Relaxed structures from a DFT study of a Si dangling bond (backed by three Si) near the interface of Al2O3 on Si(001)

They can include metastable forms and reference structures, such as a clean host or a free molecule. Learned potentials proposed many of the starting structures, and made any amorphous part.

A reaction's end (Al54H4O93Si104), relaxed in r2SCAN:
255
Lattice="10.8885 0 0 0 10.8885 0 0.0498 0.3116 31.9149" pbc="T T T"
O 1.45 4.239 0.03
O 4.034 7.091 0.101
Si 8.369 2.577 0.541
Si 0.237 5.292 0.519
Si 5.105 5.918 0.525
Si 6.004 10.426 0.485
Si 7.735 8.759 0.63
Si 10.695 0.436 0.673
Si 2.562 3.185 0.689
Si 3.042 8.252 0.708
Si 6.865 1.335 1.833
Si 1.382 6.959 1.8
Si 6.804 6.971 1.832
Si 9.564 4.163 1.867
Si 9.493 9.693 1.874
Si 1.429 1.546 1.951
Si 4.104 4.338 1.974
Si 4.311 9.677 1.993
Si 5.514 2.837 3.144
Si 2.841 0.153 3.226
Si 8.204 5.588 3.155
Si 0.033 8.311 3.166
Si 8.205 0.133 3.34
Si 0.006 2.853 3.315
Si 2.707 5.657 3.304
Si 5.542 8.266 3.366
Si 6.855 4.214 4.537
Si 1.416 9.671 4.544
Si 4.155 1.536 4.592
Si 1.382 4.246 4.636
Si 9.557 6.955 4.555
Si 9.565 1.498 4.675
Si 4.105 6.957 4.666
Si 6.88 9.64 4.7
Si 5.491 5.558 5.942
Si 0.071 0.123 5.958
Si 5.489 0.156 5.983
Si 2.77 2.874 5.96
Si 8.193 2.888 5.973
Si 0.02 5.611 5.966
Si 2.748 8.335 5.974
Si 8.245 8.281 6.008
Si 1.413 1.497 7.326
Si 6.85 1.517 7.348
Si 4.133 4.224 7.319
Si 9.559 4.243 7.335
Si 6.846 6.919 7.33
Si 1.398 6.964 7.335
Si 4.112 9.682 7.338
Si 9.608 9.665 7.336
Si 2.755 0.139 8.705
Si 8.236 0.143 8.684
Si 0.034 2.859 8.68
Si 5.478 2.881 8.693
Si 2.778 5.59 8.675
Si 8.208 5.586 8.709
Si 0.057 8.322 8.707
Si 5.484 8.303 8.68
Si 4.122 1.508 10.033
Si 1.404 4.228 10.025
Si 9.567 6.978 10.047
Si 6.867 9.664 10.033
Si 9.572 1.502 10.082
Si 6.849 4.224 10.064
Si 4.136 6.937 10.062
Si 1.397 9.672 10.09
Si 5.523 0.173 11.361
Si 2.745 2.845 11.382
Si 8.178 2.851 11.437
Si 0.045 5.609 11.366
Si 5.536 5.607 11.437
Si 2.762 8.289 11.418
Si 8.211 8.317 11.434
Si 0.03 0.135 11.471
Si 4.162 4.172 12.691
Si 9.541 4.286 12.707
Si 4.184 9.682 12.671
Si 1.404 1.515 12.806
Si 6.832 1.477 12.835
Si 1.381 6.928 12.78
Si 9.521 9.676 12.85
Si 6.904 6.961 12.851
Si 2.822 5.514 14.007
Si 10.843 2.936 14.057
Si 5.528 8.417 14.101
Si 2.854 10.986 14.059
Si 5.448 2.855 14.164
Si 8.272 5.566 14.227
Si 10.876 8.27 14.167
Si 8.15 0.141 14.278
Si 4.148 6.968 15.259
Si 1.442 4.187 15.364
Si 1.434 9.67 15.368
Si 9.498 1.654 15.523
Si 6.825 4.189 15.536
Si 4.099 1.466 15.559
Si 9.596 6.936 15.687
Si 6.764 9.675 15.72
Si 0.46 0.602 16.416
Si 2.16 2.28 16.571
Si 5.683 5.897 16.645
Si 2.671 8.134 16.616
Si 0.518 5.801 16.758
Si 7.952 2.724 17.044
Si 7.969 8.091 17.032
Si 5.588 0.424 17.096
O 1.572 7.013 17.165
O 6.847 6.894 17.295
O 6.962 1.378 17.511
H 0.149 0.313 17.844
H 4.884 5.354 17.76
O 3.599 8.719 17.791
O 2.202 2.352 18.235
O 0.431 5.031 18.203
O 8.515 8.746 18.399
O 8.285 3.347 18.473
O 5.189 0.369 18.734
Al 1.071 3.624 19.245
Al 1.617 0.849 19.282
O 1.51 10.024 19.274
Al 7.023 0.883 19.409
Al 3.743 8.267 19.45
O 8.785 0.609 19.599
O 2.514 4.67 19.581
O 5.445 7.621 19.587
O 0.346 2.05 19.677
Al 1.173 6.047 19.745
O 5.436 4.696 19.819
O 7.933 5.617 19.855
Al 8.651 9.635 19.933
Al 6.27 6.16 20.019
O 2.26 7.472 19.998
Al 7.631 3.779 20.143
O 10.702 7.205 20.087
O 6.585 2.292 20.316
O 6.911 10.163 20.32
Al 4.439 0.2 20.422
Al 0.868 8.779 20.35
O 2.895 1.045 20.509
Al 9.834 1.601 20.624
Al 3.918 4.425 20.564
O 0.294 4.677 20.574
Al 9.133 6.633 20.699
O 4.29 9.392 20.706
O 10.181 9.628 20.799
Al 6.034 8.703 20.975
O 8.091 8.109 21.086
O 9.076 3.134 21.158
O 4.143 3.034 21.622
O 6.115 6.625 21.773
O 5.232 0.728 21.927
O 10.622 0.931 22.039
O 6.937 4.057 22.05
O 3.419 5.496 21.992
Al 2.821 1.906 22.057
Al 5.858 2.498 22.064
Al 10.448 4.435 22.141
O 1.39 9.211 22.106
O 9.095 5.691 22.229
O 1.533 3.115 22.372
Al 10.654 10.034 22.512
Al 4.663 6.466 22.743
O 6.23 9.135 22.741
O 7.377 1.668 22.904
Al 8.219 8.444 22.888
Al 6.679 10.929 22.908
Al 8.335 3.118 22.968
Al 2.186 4.645 22.967
O 0.732 5.604 23.052
Al 7.234 5.575 23.093
O 10.009 8.303 23.174
O 8.365 10.217 23.249
O 2.187 0.892 23.331
O 3.993 7.962 23.259
O 10.08 3.169 23.442
Al 2.44 8.769 23.405
Al 0.437 1.807 23.507
Al 10.916 6.99 23.944
O 5.302 2.729 23.963
O 5.498 5.569 23.977
O 7.667 7.147 23.955
O 10.764 10.818 24.24
O 7.961 4.347 24.304
Al 4.994 9.176 24.275
O 3.005 4.127 24.418
O 5.749 10.826 24.502
O 1.476 7.841 24.57
Al 4.764 4.205 24.702
O 3.216 9.758 24.719
Al 9.149 10.485 24.835
Al 2.16 0.444 25.085
Al 5.088 1.422 25.088
O 1.051 2.058 25.292
O 10.261 6.158 25.353
Al 8.88 5.061 25.588
Al 7.411 7.677 25.644
O 5.722 8.286 25.643
O 3.459 1.576 25.7
O 8.565 9.047 25.697
Al 2.325 3.164 25.847
O 8.573 0.612 26.183
Al 2.013 8.44 26.193
O 7.729 6.095 26.441
O 1.448 10.222 26.431
O 4.502 4.343 26.48
O 1.858 4.916 26.538
O 5.889 2.019 26.56
O 9.882 4.223 26.807
O 3.481 7.437 26.753
Al 0.292 5.745 26.908
Al 3.399 5.703 27.056
Al 7.368 1.373 27.173
O 0.812 7.521 27.177
Al 5.195 8.109 27.413
Al 8.239 9.752 27.361
O 2.74 2.895 27.731
Al 4.735 2.864 27.672
O 7.261 8.288 27.677
Al 0.419 10.862 27.736
Al 9.684 2.979 27.99
O 9.948 9.723 27.956
O 7.973 2.65 28.173
Al 7.624 6.588 28.167
O 7.062 10.888 28.21
O 10.626 1.52 28.33
O 5.665 6.543 28.259
O 4.69 9.427 28.371
O 9.448 6.885 28.522
Al 10.654 8.131 28.478
O 0.526 5.226 28.676
O 4.438 1.354 28.767
O 3.325 5.28 28.84
Al 2.709 1.541 28.942
O 5.61 3.776 28.95
Al 1.916 4.193 28.873
O 1.806 10.938 28.927
Al 5.462 10.754 29.112
O 7.969 5.225 29.291
Al 5.01 5.4 29.411
Al 7.291 3.637 29.525
Al 9.822 5.409 29.612
O 9.915 3.514 29.679
O 1.653 2.69 29.891
O 0.576 8.576 29.884
Al 10.857 2.073 30.176
Al 1.41 9.94 30.37
O 5.708 10.916 30.832
O 0.398 0.426 31.024
O 5.531 5.553 31.029
O 7.538 3.157 31.147
O 10.297 6.016 31.162
H 8.204 8.694 31.16
H 3.43 2.871 31.527
O 2.63 9.619 31.496
O 9.788 1.984 31.877

A reaction's end (Al54H4O93Si104), relaxed in r2SCAN:
255
Lattice="10.8885 0 0 0 10.8885 0 0.0498 0.3116 31.9149" pbc="T T T"
O 1.455 4.25 0.04
O 4.045 7.106 0.108
Si 8.373 2.584 0.55
Si 0.238 5.298 0.525
Si 5.113 5.928 0.526
Si 6.011 10.435 0.494
Si 7.747 8.772 0.641
Si 10.704 0.446 0.679
Si 2.57 3.196 0.691
Si 3.047 8.265 0.708
Si 6.875 1.343 1.844
Si 1.389 6.97 1.802
Si 6.815 6.98 1.836
Si 9.572 4.169 1.879
Si 9.505 9.705 1.885
Si 1.442 1.558 1.955
Si 4.115 4.348 1.978
Si 4.318 9.687 1.999
Si 2.856 0.17 3.235
Si 5.53 2.852 3.152
Si 8.219 5.602 3.164
Si 0.05 8.326 3.174
Si 0.022 2.865 3.325
Si 2.722 5.673 3.307
Si 8.222 0.148 3.35
Si 5.555 8.279 3.371
Si 6.873 4.229 4.548
Si 4.174 1.553 4.6
Si 1.401 4.261 4.642
Si 9.575 6.97 4.563
Si 1.435 9.686 4.554
Si 9.585 1.51 4.688
Si 4.122 6.969 4.674
Si 6.897 9.653 4.707
Si 0.093 0.137 5.973
Si 5.512 0.175 5.99
Si 2.794 2.896 5.968
Si 8.215 2.905 5.984
Si 0.043 5.629 5.974
Si 5.513 5.575 5.954
Si 8.267 8.299 6.016
Si 2.77 8.352 5.984
Si 1.442 1.518 7.333
Si 4.158 4.242 7.335
Si 9.586 4.261 7.343
Si 6.872 6.937 7.34
Si 1.422 6.981 7.346
Si 4.137 9.701 7.346
Si 6.875 1.533 7.359
Si 9.63 9.677 7.352
Si 2.788 0.165 8.713
Si 8.263 0.162 8.699
Si 0.066 2.881 8.688
Si 5.508 2.898 8.708
Si 2.805 5.613 8.69
Si 8.239 5.606 8.717
Si 0.083 8.336 8.725
Si 5.514 8.326 8.688
Si 1.436 4.246 10.039
Si 4.159 1.523 10.055
Si 9.608 1.524 10.089
Si 6.886 4.243 10.073
Si 4.166 6.966 10.071
Si 9.599 6.985 10.07
Si 1.425 9.704 10.092
Si 6.896 9.682 10.05
Si 5.563 0.193 11.393
Si 2.777 2.864 11.397
Si 8.223 2.875 11.447
Si 0.078 5.613 11.395
Si 5.572 5.632 11.437
Si 2.798 8.337 11.419
Si 8.246 8.336 11.448
Si 0.063 0.162 11.484
Si 4.204 4.195 12.691
Si 4.209 9.716 12.708
Si 1.436 1.54 12.829
Si 9.583 4.279 12.753
Si 1.415 6.978 12.765
Si 6.899 1.497 12.854
Si 6.935 6.979 12.858
Si 9.554 9.703 12.861
Si 2.877 5.586 13.967
Si 2.872 0.139 14.101
Si 10.874 2.911 14.126
Si 5.561 8.432 14.111
Si 5.524 2.896 14.156
Si 8.307 5.587 14.235
Si 0.028 8.306 14.169
Si 8.213 0.164 14.319
Si 1.46 4.315 15.304
Si 4.193 6.983 15.282
Si 1.45 9.701 15.407
Si 4.2 1.503 15.554
Si 6.896 4.194 15.559
Si 9.601 1.579 15.658
Si 9.615 6.98 15.676
Si 6.793 9.692 15.722
H 1.396 1.546 15.924
Si 2.429 2.613 16.555
Si 2.703 8.159 16.618
Si 5.729 5.894 16.655
Si 0.492 0.459 16.756
Si 0.525 5.866 16.754
Si 7.988 8.11 17.029
Si 5.629 0.433 17.104
Si 8.013 2.704 17.073
O 1.593 7.053 17.165
O 6.873 6.913 17.301
O 6.991 1.379 17.531
H 4.932 5.34 17.767
O 3.611 8.733 17.811
O 2.179 2.553 18.154
O 0.423 5.075 18.177
O 8.544 8.766 18.387
O 8.333 3.336 18.5
O 5.192 0.377 18.726
Al 1.515 0.791 19.096
Al 1.007 3.649 19.226
O 1.436 9.962 19.276
Al 7.017 0.874 19.433
Al 3.705 8.253 19.467
O 8.78 0.595 19.605
O 0.338 2.052 19.639
O 5.41 7.597 19.624
O 2.43 4.688 19.66
O 5.352 4.704 19.824
Al 1.126 6.051 19.772
O 7.897 5.585 19.87
Al 8.642 9.614 19.943
O 2.232 7.457 20.029
Al 6.234 6.131 20.062
O 10.666 7.21 20.105
Al 7.661 3.754 20.164
O 6.574 2.302 20.305
O 6.91 10.144 20.312
Al 4.368 0.22 20.386
O 2.811 1.052 20.389
Al 0.827 8.758 20.381
O 0.156 4.695 20.525
Al 9.845 1.584 20.613
Al 3.859 4.423 20.592
Al 9.117 6.581 20.717
O 4.259 9.409 20.686
O 10.147 9.618 20.833
Al 5.996 8.72 20.959
O 8.074 8.075 21.081
O 9.073 3.097 21.187
O 4.071 2.995 21.606
O 6.109 6.583 21.807
O 5.216 0.716 21.875
O 10.613 0.924 22.038
Al 2.68 1.91 21.953
O 3.41 5.482 22.032
Al 5.813 2.487 22.05
O 6.913 4.037 22.054
Al 10.452 4.379 22.146
O 1.363 9.204 22.127
O 1.444 3.169 22.311
O 9.073 5.651 22.254
Al 10.627 10.029 22.524
O 6.193 9.124 22.724
Al 4.657 6.451 22.77
O 7.341 1.652 22.899
Al 8.2 8.423 22.877
Al 6.649 10.917 22.882
Al 8.304 3.098 22.983
Al 2.162 4.64 22.981
O 0.711 5.604 23.038
Al 7.217 5.556 23.102
O 9.986 8.295 23.192
O 8.33 10.197 23.242
O 2.129 0.941 23.307
O 3.975 7.945 23.267
Al 2.421 8.746 23.407
Al 0.372 1.768 23.547
O 10.044 3.141 23.483
O 5.278 2.726 23.95
Al 10.894 6.977 23.944
O 5.48 5.56 24.013
O 7.644 7.139 23.958
O 10.714 10.829 24.245
O 7.927 4.327 24.321
Al 4.973 9.176 24.262
O 2.968 4.101 24.427
O 5.732 10.822 24.484
O 1.46 7.826 24.581
Al 4.735 4.189 24.705
O 3.202 9.785 24.666
Al 9.098 10.476 24.832
Al 2.158 0.441 25.062
Al 5.075 1.417 25.072
O 1.027 2.031 25.319
O 10.248 6.137 25.353
Al 8.859 5.049 25.59
Al 7.384 7.671 25.641
O 5.696 8.291 25.644
O 3.446 1.566 25.687
O 8.537 9.04 25.705
Al 2.306 3.14 25.856
O 8.544 0.607 26.183
Al 1.974 8.416 26.21
O 7.718 6.095 26.446
O 1.44 10.205 26.417
O 4.482 4.331 26.484
O 5.867 2.01 26.555
O 1.842 4.898 26.564
O 9.859 4.215 26.815
O 3.454 7.433 26.759
Al 0.269 5.729 26.913
Al 3.39 5.696 27.062
Al 7.344 1.365 27.176
O 0.777 7.506 27.19
Al 5.178 8.109 27.417
Al 8.219 9.744 27.367
O 2.73 2.877 27.729
Al 4.721 2.855 27.675
O 7.234 8.284 27.686
Al 0.407 10.859 27.72
Al 9.661 2.969 27.995
O 9.934 9.72 27.955
O 7.951 2.638 28.181
Al 7.605 6.583 28.172
O 7.043 10.881 28.216
O 10.611 1.514 28.33
O 5.639 6.531 28.253
O 4.672 9.417 28.39
Al 10.63 8.128 28.494
O 9.418 6.891 28.55
O 0.501 5.221 28.683
O 4.426 1.345 28.775
O 3.309 5.27 28.844
Al 2.697 1.533 28.946
Al 1.897 4.188 28.853
O 1.79 10.932 28.919
O 5.592 3.767 28.958
Al 5.448 10.746 29.123
O 7.949 5.215 29.292
Al 4.994 5.392 29.414
Al 7.275 3.628 29.534
Al 9.802 5.404 29.621
O 9.896 3.506 29.683
O 1.642 2.691 29.888
O 0.561 8.574 29.894
Al 10.849 2.07 30.174
Al 1.401 9.938 30.368
O 5.711 10.919 30.841
O 0.398 0.43 31.029
O 5.526 5.56 31.029
O 7.535 3.163 31.161
O 10.287 6.007 31.171
H 8.218 8.709 31.171
H 3.431 2.887 31.522
O 2.63 9.624 31.491
O 9.792 1.99 31.886

A reaction's end (Al54H4O93Si104), relaxed in HSE06:
255
Lattice="10.8885 0 0 0 10.8885 0 0.0498 0.3116 31.9149" pbc="T T T"
O 1.421 4.228 0.089
O 4.014 7.092 0.132
Si 0.217 5.29 0.546
Si 5.092 5.925 0.539
Si 5.995 10.425 0.509
Si 8.365 2.582 0.555
Si 10.688 0.459 0.685
Si 2.54 3.183 0.728
Si 3.02 8.249 0.735
Si 7.725 8.767 0.67
Si 6.859 1.338 1.846
Si 1.366 6.956 1.826
Si 9.544 4.168 1.893
Si 6.785 6.977 1.857
Si 9.488 9.709 1.894
Si 1.412 1.552 1.99
Si 4.098 4.341 1.99
Si 4.296 9.679 2.009
Si 2.832 0.156 3.249
Si 5.509 2.84 3.159
Si 8.188 5.595 3.177
Si 0.023 8.32 3.184
Si 10.878 2.863 3.341
Si 2.701 5.66 3.322
Si 8.199 0.144 3.356
Si 5.528 8.274 3.385
Si 4.149 1.542 4.607
Si 6.845 4.218 4.556
Si 9.547 6.963 4.57
Si 1.409 9.675 4.563
Si 9.553 1.506 4.698
Si 1.375 4.252 4.654
Si 4.095 6.962 4.685
Si 6.873 9.648 4.713
Si 0.065 0.131 5.971
Si 5.484 0.165 5.995
Si 2.764 2.88 5.973
Si 8.183 2.897 5.991
Si 0.014 5.621 5.979
Si 5.484 5.565 5.957
Si 2.74 8.341 5.992
Si 8.238 8.29 6.02
Si 1.408 1.503 7.337
Si 4.127 4.231 7.331
Si 9.554 4.251 7.346
Si 6.841 6.926 7.34
Si 1.391 6.971 7.348
Si 4.108 9.69 7.348
Si 9.602 9.672 7.347
Si 6.843 1.524 7.362
Si 2.752 0.146 8.713
Si 8.233 0.151 8.693
Si 0.031 2.868 8.688
Si 5.473 2.889 8.703
Si 2.774 5.597 8.684
Si 8.205 5.595 8.717
Si 0.052 8.331 8.717
Si 5.481 8.311 8.688
Si 4.118 1.515 10.04
Si 1.402 4.234 10.031
Si 6.866 9.671 10.038
Si 9.571 1.51 10.088
Si 6.846 4.233 10.07
Si 4.134 6.945 10.067
Si 9.565 6.986 10.054
Si 1.395 9.68 10.096
Si 5.523 0.181 11.363
Si 2.743 2.853 11.387
Si 8.177 2.861 11.438
Si 0.046 5.618 11.368
Si 5.535 5.617 11.44
Si 2.762 8.297 11.421
Si 8.211 8.325 11.438
Si 0.03 0.145 11.475
Si 4.162 4.182 12.691
Si 9.542 4.294 12.704
Si 4.186 9.689 12.671
Si 1.405 1.523 12.811
Si 6.831 1.487 12.834
Si 1.383 6.936 12.781
Si 9.522 9.685 12.849
Si 6.904 6.969 12.853
Si 2.823 5.523 14.006
Si 10.842 2.945 14.055
Si 5.53 8.424 14.1
Si 2.861 10.997 14.057
Si 5.451 2.869 14.162
Si 8.278 5.575 14.222
Si 10.879 8.279 14.162
Si 8.152 0.151 14.27
Si 4.155 6.97 15.26
Si 1.439 4.195 15.358
Si 1.445 9.674 15.357
Si 9.5 1.66 15.516
Si 6.835 4.199 15.528
Si 4.104 1.479 15.553
Si 9.6 6.946 15.68
Si 6.771 9.688 15.709
Si 0.471 0.61 16.395
Si 2.158 2.289 16.558
Si 5.7 5.907 16.642
Si 2.675 8.136 16.611
Si 0.52 5.808 16.756
Si 7.956 2.73 17.038
Si 7.978 8.108 17.02
Si 5.601 0.438 17.084
O 1.57 7.022 17.142
O 6.856 6.918 17.275
O 6.972 1.385 17.5
H 0.163 0.318 17.824
H 4.925 5.357 17.77
O 3.591 8.709 17.796
O 2.179 2.359 18.221
O 0.444 5.046 18.205
O 8.522 8.76 18.387
O 8.282 3.348 18.468
O 5.203 0.381 18.719
Al 1.068 3.627 19.247
Al 1.613 0.854 19.28
O 1.49 10.034 19.286
Al 7.03 0.89 19.401
Al 3.731 8.265 19.454
O 8.787 0.607 19.601
O 2.504 4.667 19.605
O 5.428 7.606 19.619
O 0.347 2.051 19.682
O 5.416 4.698 19.83
Al 1.162 6.045 19.754
O 7.921 5.61 19.863
Al 8.648 9.633 19.928
O 2.245 7.475 19.998
Al 7.635 3.773 20.142
Al 6.26 6.15 20.053
O 10.692 7.201 20.096
O 6.584 2.294 20.311
O 6.911 10.165 20.305
Al 4.449 0.215 20.403
Al 0.856 8.78 20.355
O 2.904 1.058 20.493
Al 9.835 1.598 20.626
Al 3.908 4.423 20.584
O 0.281 4.672 20.573
Al 9.122 6.629 20.703
O 4.289 9.41 20.683
O 10.168 9.62 20.808
Al 6.026 8.723 20.963
O 8.078 8.105 21.081
O 9.07 3.127 21.155
O 4.141 3.029 21.634
O 6.121 6.601 21.799
O 5.235 0.73 21.915
O 10.617 0.923 22.038
O 3.418 5.49 22.015
Al 2.821 1.897 22.054
Al 5.86 2.495 22.062
O 6.937 4.05 22.054
Al 10.443 4.436 22.142
O 1.377 9.198 22.113
O 9.092 5.688 22.23
O 1.541 3.108 22.383
Al 10.645 10.029 22.517
O 6.219 9.135 22.73
Al 4.665 6.461 22.759
O 7.37 1.666 22.905
Al 8.209 8.439 22.885
Al 6.671 10.928 22.905
Al 8.333 3.116 22.962
Al 2.182 4.637 22.98
O 0.728 5.598 23.053
Al 7.23 5.57 23.098
O 9.998 8.298 23.182
O 2.177 0.877 23.32
O 3.989 7.961 23.256
O 8.351 10.21 23.251
O 10.079 3.162 23.43
Al 2.431 8.759 23.407
Al 0.438 1.801 23.5
Al 10.911 6.985 23.944
O 5.3 2.728 23.97
O 5.495 5.563 23.993
O 7.66 7.145 23.957
O 10.75 10.816 24.241
O 7.971 4.347 24.303
Al 4.985 9.173 24.273
O 2.995 4.142 24.445
O 5.732 10.822 24.49
O 1.473 7.831 24.572
Al 4.761 4.199 24.709
O 3.203 9.746 24.719
Al 9.138 10.473 24.835
Al 2.15 0.435 25.076
Al 5.087 1.418 25.087
O 1.055 2.05 25.283
O 10.275 6.144 25.356
Al 8.884 5.061 25.588
Al 7.405 7.677 25.645
O 5.716 8.29 25.643
O 3.455 1.562 25.676
O 8.563 9.037 25.695
Al 2.341 3.135 25.847
O 8.546 0.587 26.188
Al 2.012 8.437 26.193
O 7.738 6.098 26.439
O 1.45 10.22 26.439
O 4.515 4.338 26.485
O 5.88 2.002 26.569
O 1.863 4.88 26.61
O 9.878 4.221 26.81
O 3.48 7.431 26.754
Al 0.287 5.744 26.92
Al 3.422 5.699 27.063
Al 7.36 1.361 27.188
O 0.81 7.518 27.178
Al 5.202 8.111 27.417
Al 8.236 9.755 27.352
O 2.775 2.868 27.715
Al 4.748 2.863 27.688
O 7.258 8.286 27.666
Al 0.424 10.86 27.749
O 9.946 9.726 27.941
Al 9.679 2.981 27.996
O 7.971 2.645 28.175
Al 7.629 6.588 28.164
O 7.065 10.881 28.228
O 10.628 1.523 28.33
O 5.668 6.54 28.258
O 4.703 9.421 28.385
O 9.444 6.894 28.535
Al 10.649 8.138 28.472
O 0.514 5.234 28.683
O 4.449 1.353 28.794
Al 1.917 4.201 28.788
O 3.338 5.271 28.835
O 1.809 10.953 28.942
Al 2.721 1.549 28.952
O 5.622 3.778 28.961
Al 5.468 10.746 29.134
O 7.974 5.227 29.288
Al 5.017 5.4 29.417
Al 7.306 3.638 29.534
Al 9.824 5.415 29.622
O 9.906 3.514 29.681
O 1.658 2.72 29.855
O 0.562 8.614 29.869
Al 10.874 2.091 30.17
Al 1.403 9.958 30.384
O 5.71 10.902 30.854
O 0.409 0.459 31.041
O 5.516 5.575 31.038
O 7.541 3.173 31.161
O 10.294 6.007 31.178
H 8.197 8.698 31.205
O 2.596 9.609 31.526
H 3.38 2.854 31.557
O 9.786 2 31.893
